Relaxed crystal structures

CsLuHf2O6 (P-31m), relaxed in r2SCAN:
{"group": "P-31m", "cell": {"a": 5.631, "c": 7.253}, "sites": [["Lu", "1a", 0, 0, 0], ["Cs", "1b", 0, 0, 0.5], ["Hf", "2c", "1/3", "2/3", 0], ["O", "6k", 0.3475, 0, 0.1414]]}

RbLuZr2O6 (R-3), relaxed in r2SCAN:
{"group": "R-3", "cell": {"a": 5.664, "c": 20.477}, "sites": [["Rb", "3a", 0, 0, 0], ["Lu", "3b", 0, 0, 0.5], ["Zr", "6c", 0, 0, 0.1764], ["O", "18f", 0.01, 0.3528, 0.5501]]}

TlLuZr2O6 (R-3), relaxed in r2SCAN:
{"group": "R-3", "cell": {"a": 5.673, "c": 20.041}, "sites": [["Tl", "3a", 0, 0, 0], ["Lu", "3b", 0, 0, 0.5], ["Zr", "6c", 0, 0, 0.177], ["O", "18f", 0.01, 0.3527, 0.5509]]}

CsLuHf2O6 (R-3), relaxed in r2SCAN:
{"group": "R-3", "cell": {"a": 5.634, "c": 21.802}, "sites": [["Cs", "3a", 0, 0, 0], ["Lu", "3b", 0, 0, 0.5], ["Hf", "6c", 0, 0, 0.1729], ["O", "18f", 0.0073, 0.3533, 0.547]]}

CsLuHf2O6 (Pmm2), relaxed in r2SCAN:
{"group": "Pmm2", "cell": {"a": 14.467, "b": 9.787, "c": 5.649}, "sites": [["Cs", "1a", 0, 0, 0.333], ["Cs", "1c", 0.5, 0, 0.6181], ["Cs", "2h", 0.5, 0.3095, 0.0385], ["Lu", "2e", 0.2549, 0, -0.0089], ["Lu", "2f", 0.2529, 0.5, 0.4932], ["Hf", "4i", 0.2438, 0.3341, -0.0077], ["Hf", "4i", 0.2541, 0.1678, 0.492], ["O", "2e", 0.3282, 0, 0.3406], ["O", "2f", 0.3214, 0.5, 0.8477], ["O", "4i", 0.3261, 0.175, 0.8186], ["O", "4i", 0.3232, 0.3255, 0.3124], ["O", "2e", 0.1853, 0, 0.6404], ["O", "2f", 0.1812, 0.5, 0.1467], ["O", "4i", 0.1828, 0.1699, 0.1684], ["O", "4i", 0.1845, 0.3237, 0.6633]]}

CsK3Lu4Hf4O16 (C2/m), relaxed in r2SCAN:
{"group": "C2/m", "cell": {"a": 11.439, "b": 6.55, "c": 14, "beta": 104.6}, "sites": [["Cs", "2a", 0, 0, 0], ["K", "2d", 0, 0.5, 0.5], ["K", "4f", 0.25, 0.25, 0.5], ["Hf", "4i", 0.2601, 0, 0.2642], ["Hf", "4i", 0.7603, 0, 0.2654], ["Lu", "8j", 0.0107, 0.2496, 0.2695], ["O", "4i", 0.8979, 0, 0.1971], ["O", "4i", 0.399, 0, 0.1979], ["O", "8j", 0.1605, 0.2509, 0.1943], ["O", "4i", 0.1308, 0, 0.3493], ["O", "4i", 0.6291, 0, 0.3529], ["O", "8j", 0.3601, 0.247, 0.3493]]}

CsRb3Lu4Hf4O16 (C2/m), relaxed in r2SCAN:
{"group": "C2/m", "cell": {"a": 11.466, "b": 6.569, "c": 14.321, "beta": 104.52}, "sites": [["Cs", "2a", 0, 0, 0], ["Rb", "2d", 0, 0.5, 0.5], ["Rb", "4f", 0.25, 0.25, 0.5], ["Hf", "4i", 0.2574, 0, 0.2586], ["Hf", "4i", 0.7573, 0, 0.2589], ["Lu", "8j", 0.0077, 0.2497, 0.2628], ["O", "4i", 0.8952, 0, 0.1923], ["O", "4i", 0.396, 0, 0.1936], ["O", "8j", 0.1582, 0.2501, 0.1899], ["O", "4i", 0.1271, 0, 0.3411], ["O", "4i", 0.6258, 0, 0.3434], ["O", "8j", 0.3572, 0.2481, 0.3411]]}

CsK3Lu4Hf4O16 (P-1), relaxed in r2SCAN:
{"group": "P-1", "cell": {"a": 5.679, "b": 6.583, "c": 14.03, "alpha": 88.84, "beta": 104.86, "gamma": 89.93}, "sites": [["Cs", "1a", 0, 0, 0], ["K", "1b", 0, 0, 0.5], ["K", "2i", 0.4921, 0.2653, 0.4993], ["Lu", "2i", 0.5164, 0.0092, 0.2626], ["Lu", "2i", 0.0179, 0.261, 0.2684], ["Hf", "2i", 0.5161, 0.5072, 0.2643], ["Hf", "2i", 0.0193, 0.7582, 0.2719], ["O", "2i", 0.8238, 0.9978, 0.1951], ["O", "2i", 0.8028, 0.5253, 0.1995], ["O", "2i", 0.31, 0.2753, 0.1927], ["O", "2i", 0.2924, 0.7521, 0.1959], ["O", "2i", 0.2334, 0.9929, 0.3548], ["O", "2i", 0.253, 0.5153, 0.3499], ["O", "2i", 0.721, 0.2644, 0.3483], ["O", "2i", 0.7406, 0.751, 0.3491]]}

CsK6Lu7Hf5O24 (C2/m), relaxed in r2SCAN:
{"group": "C2/m", "cell": {"a": 11.463, "b": 6.581, "c": 19.808, "beta": 89.18}, "sites": [["Cs", "2a", 0, 0, 0], ["K", "4i", 0.3364, 0, 0.342], ["K", "8j", 0.0877, 0.2498, 0.3414], ["Hf", "4i", 0.1737, 0, 0.1805], ["Hf", "4i", 0.6735, 0, 0.1812], ["Hf", "2d", 0, 0.5, 0.5], ["Lu", "8j", 0.9226, 0.2496, 0.1843], ["Lu", "2c", 0, 0, 0.5], ["Lu", "4f", 0.25, 0.25, 0.5], ["O", "4i", 0.8337, 0, 0.135], ["O", "4i", 0.3344, 0, 0.1357], ["O", "8j", 0.0969, 0.2506, 0.1329], ["O", "4i", 0.017, 0, 0.2388], ["O", "4i", 0.5143, 0, 0.241], ["O", "8j", 0.2457, 0.2474, 0.2384], ["O", "4i", 0.6585, 0, 0.445], ["O", "4i", 0.1681, 0, 0.4428], ["O", "8j", 0.9225, 0.264, 0.4447]]}

CsK6Lu7Hf5O24 (P1), relaxed in r2SCAN:
{"group": "P1", "cell": {"a": 11.383, "b": 11.359, "c": 6.849, "alpha": 82.39, "beta": 106.2, "gamma": 119.97}, "sites": [["Cs", "1a", 0.0773, -0.0291, 0.4935], ["K", "1a", 0.4525, 0.1597, 0.493], ["K", "1a", 0.9379, 0.2036, 0.4933], ["K", "1a", 0.8808, 0.5109, 0.4955], ["K", "1a", 0.4146, 0.4778, 0.5015], ["K", "1a", 0.6146, 0.8506, 0.4907], ["K", "1a", 0.2456, 0.695, 0.5017], ["Hf", "1a", -0.0052, 0.0002, -0.0227], ["Hf", "1a", 0.4997, -0.001, 0.0047], ["Hf", "1a", 0.0029, 0.4991, 0.0136], ["Hf", "1a", 0.5035, 0.5018, 0.0144], ["Hf", "1a", 0.6662, 0.3331, -0.0005], ["Lu", "1a", 0.3296, 0.1686, -0.0205], ["Lu", "1a", 0.8277, 0.1654, -0.023], ["Lu", "1a", 0.3345, 0.6656, 0.0085], ["Lu", "1a", 0.83, 0.6668, -0.0191], ["Lu", "1a", 0.1663, 0.3328, 0.0019], ["Lu", "1a", 0.1674, 0.8335, 0.0047], ["Lu", "1a", 0.6674, 0.8329, 0.0044], ["O", "1a", 0.187, 0.0072, 0.1452], ["O", "1a", 0.6892, 0.0041, 0.1604], ["O", "1a", 0.019, 0.1561, 0.1481], ["O", "1a", 0.5316, 0.1705, 0.1534], ["O", "1a", 0.3694, 0.3388, 0.1634], ["O", "1a", 0.8572, 0.3377, 0.1623], ["O", "1a", 0.1883, 0.5005, 0.1775], ["O", "1a", 0.6895, 0.4927, 0.1562], ["O", "1a", 0.0263, 0.6585, 0.169], ["O", "1a", 0.5301, 0.6592, 0.1772], ["O", "1a", 0.3735, 0.8436, 0.1757], ["O", "1a", 0.8665, 0.842, 0.1404], ["O", "1a", 0.3162, -0.0023, 0.837], ["O", "1a", 0.8072, -0.0014, 0.8163], ["O", "1a", 0.1275, 0.1623, 0.8205], ["O", "1a", 0.6281, 0.1667, 0.8391], ["O", "1a", 0.974, 0.3444, 0.8364], ["O", "1a", 0.4841, 0.343, 0.8353], ["O", "1a", 0.3194, 0.5016, 0.8441], ["O", "1a", 0.8078, 0.4875, 0.844], ["O", "1a", 0.13, 0.6537, 0.8431], ["O", "1a", 0.6247, 0.6555, 0.8371], ["O", "1a", 0.9742, 0.8374, 0.8333], ["O", "1a", 0.4703, 0.8392, 0.8401]]}

CsK6Lu7Hf5O24 (P-1), relaxed in r2SCAN:
{"group": "P-1", "cell": {"a": 5.702, "b": 6.599, "c": 19.826, "alpha": 89.17, "beta": 89.49, "gamma": 89.95}, "sites": [["Cs", "1a", 0, 0, 0], ["K", "2i", 0.671, 0.0088, 0.3421], ["K", "2i", 0.172, 0.2727, 0.3413], ["K", "2i", 0.1802, 0.7418, 0.3417], ["Lu", "2i", 0.3455, 0.0131, 0.1795], ["Lu", "2i", 0.8431, 0.2651, 0.1836], ["Lu", "1b", 0, 0, 0.5], ["Lu", "2i", 0.4998, 0.2517, 0.5], ["Hf", "2i", 0.3438, 0.5112, 0.1805], ["Hf", "2i", 0.842, 0.7624, 0.186], ["Hf", "1g", 0, 0.5, 0.5], ["O", "2i", 0.6969, 0.0007, 0.1337], ["O", "2i", 0.6729, 0.5284, 0.1367], ["O", "2i", 0.1846, 0.2782, 0.132], ["O", "2i", 0.1647, 0.7552, 0.1341], ["O", "2i", 0.0018, 0.9982, 0.2426], ["O", "2i", 0.0251, 0.5203, 0.2391], ["O", "2i", 0.4938, 0.2697, 0.2379], ["O", "2i", 0.5129, 0.7564, 0.2386], ["O", "2i", 0.3389, 0.0028, 0.4417], ["O", "2i", 0.3147, 0.5021, 0.4458], ["O", "2i", 0.8446, 0.2616, 0.4448], ["O", "2i", 0.8449, 0.7433, 0.4448]]}
